Relaxed surfaces of Ni3Be2Si2 (R3m)

Miller indices refer to the conventional cell with roughly a = 3.7 Å, c = 18.1 Å. A slab's termination, or an adsorbate's site, needn't be the most stable one. Unless it was free, the lattice is the bulk crystal's, which may come from another functional.

A (0001) slab (6 Be, 9 Ni and 6 Si atoms), relaxed in r2SCAN with the first 9 atoms held:
21
Lattice="3.7621 0 0 -1.8811 3.2581 0 0 0 30.7072" pbc="T T F"
Be 0 0 11.685
Si 0 2.172 13.006
Ni 0 0 13.913
Be 1.881 1.086 14.404
Ni 0 2.172 15.347
Si 0 0 16.25
Ni 1.881 1.086 16.787
Be 0 2.172 17.701
Si 1.881 1.086 19.023
Si 0 0 7.014
Ni 1.881 1.086 7.805
Be 0 2.172 8.374
Ni 0 0 9.34
Si 1.881 1.086 10.132
Ni 0 2.172 10.781
Ni 0 2.172 19.967
Be 0 0 20.409
Ni 1.881 1.086 21.301
Si 0 2.172 22.531
Ni 0 0 22.692
Be 1.881 1.086 23.456

A (01-15) slab (10 Be, 15 Ni and 10 Si atoms), relaxed in r2SCAN with the first 11 atoms held:
35
Lattice="3.7621 0 0 1.8811 8.1045 0 0 0 25.3462" pbc="T T F"
Ni 1.881 1.239 10.902
Si 1.881 7.943 11.1
Be 1.881 5.506 11.827
Ni 3.762 4.1 12.021
Si 1.881 2.974 12.468
Ni 3.762 1.576 12.669
Be 1.881 0.148 12.843
Ni 1.881 7.161 13.32
Si 3.762 5.76 13.519
Be 3.762 3.323 14.246
Ni 1.881 1.917 14.44
Ni 1.881 0.191 7.384
Si 1.881 7.061 7.389
Be 3.762 1.336 7.551
Ni 3.762 5.899 7.929
Be 1.881 4.598 7.972
Ni 3.762 3.404 8.481
Si 1.881 2.079 8.577
Be 3.762 7.611 9.488
Ni 1.881 6.261 9.624
Si 3.762 5.119 10.023
Ni 1.881 3.734 10.287
Be 3.762 2.33 10.394
Si 3.762 0.773 14.949
Ni 3.762 7.52 15.124
Be 1.881 6.135 15.269
Ni 3.762 5.016 15.676
Si 1.881 3.649 15.871
Be 1.881 1.122 16.706
Ni 1.881 7.855 16.977
Ni 1.881 5.365 17.373
Si 3.762 6.625 17.405
Be 3.762 4.179 17.843
Si 3.762 1.767 18.014
Ni 1.881 2.94 18

A (11-20) slab (12 Be, 18 Ni and 12 Si atoms), relaxed in r2SCAN:
42
Lattice="6.3964 0 0 -2.2127 6.129 0 0 0 23.3853" pbc="T T F"
Si 0.086 2.334 6.852
Ni -0.046 4.564 6.986
Ni -0.003 0.019 7.062
Ni 4.369 1.541 7.121
Be 4.184 3.855 7.08
Si 2.004 5.421 7.066
Be 2.25 0.722 7.156
Si 3.096 2.289 8.824
Be 1.119 3.865 8.82
Si -0.986 5.406 8.817
Be 5.198 0.709 8.907
Ni 0.973 1.542 8.861
Ni -1.071 3.071 8.918
Ni 3.216 4.615 8.909
Be 2.221 0.829 10.726
Ni -0.114 4.595 10.74
Ni 0.027 0.001 10.754
Ni 4.327 1.56 10.758
Si 0.134 2.356 10.761
Be 4.052 3.764 10.759
Si 1.993 5.34 10.764
Be 5.158 0.7 12.626
Ni 0.992 1.53 12.645
Si 3.099 2.275 12.621
Ni -1.079 3.065 12.631
Ni 3.22 4.625 12.627
Si -0.972 5.421 12.625
Be 1.115 3.894 12.659
Ni 0.035 0.006 14.467
Ni 4.322 1.551 14.476
Be 4.092 3.774 14.478
Ni -0.134 4.607 14.524
Be 2.226 0.8 14.565
Si 0.12 2.342 14.568
Si 1.99 5.354 14.561
Be 1.144 3.787 16.229
Be 5.291 0.791 16.305
Si 3.111 2.357 16.319
Ni -1.109 3.084 16.323
Ni 3.263 4.606 16.265
Ni 1.061 1.499 16.4
Si -1.021 5.398 16.533

A (01-18) slab (12 Be, 18 Ni and 12 Si atoms), relaxed in r2SCAN with the first 14 atoms held:
42
Lattice="3.7621 0 0 0 10.5679 0 0 0 23.5354" pbc="T T F"
Be 0 0.972 10.7
Ni 1.881 5.007 10.804
Si 0 8.958 10.787
Ni 1.881 2.402 10.857
Be 0 6.42 10.937
Ni 1.881 10.367 10.914
Si 0 3.809 10.981
Si 1.881 6.28 12.642
Be 1.881 8.861 12.554
Ni 0 2.329 12.659
Ni 0 10.291 12.712
Si 1.881 1.13 12.836
Be 1.881 3.741 12.792
Ni 0 7.689 12.769
Be 0 6.431 6.994
Si 0 8.997 6.983
Si 0 3.835 7.084
Ni 1.881 5.15 7.185
Ni 1.881 7.729 7.217
Ni 1.881 10.191 7.235
Be 0 0.801 7.551
Be 1.881 3.686 8.795
Si 1.881 1.08 8.897
Ni 0 2.488 9.007
Si 1.881 6.44 9.043
Ni 0 7.681 8.955
Ni 0 5.073 9.063
Be 1.881 9.02 9.127
Be 0 6.207 14.408
Si 0 3.651 14.472
Ni 1.881 7.58 14.52
Be 0 1.07 14.641
Ni 1.881 5.039 14.589
Ni 1.881 10.232 14.573
Si 0 9.035 14.82
Si 1.881 1.263 16.165
Ni 0 4.971 16.32
Ni 0 7.423 16.313
Be 1.881 8.773 16.338
Ni 0 2.461 16.37
Be 1.881 3.699 16.459
Si 1.881 6.236 16.661
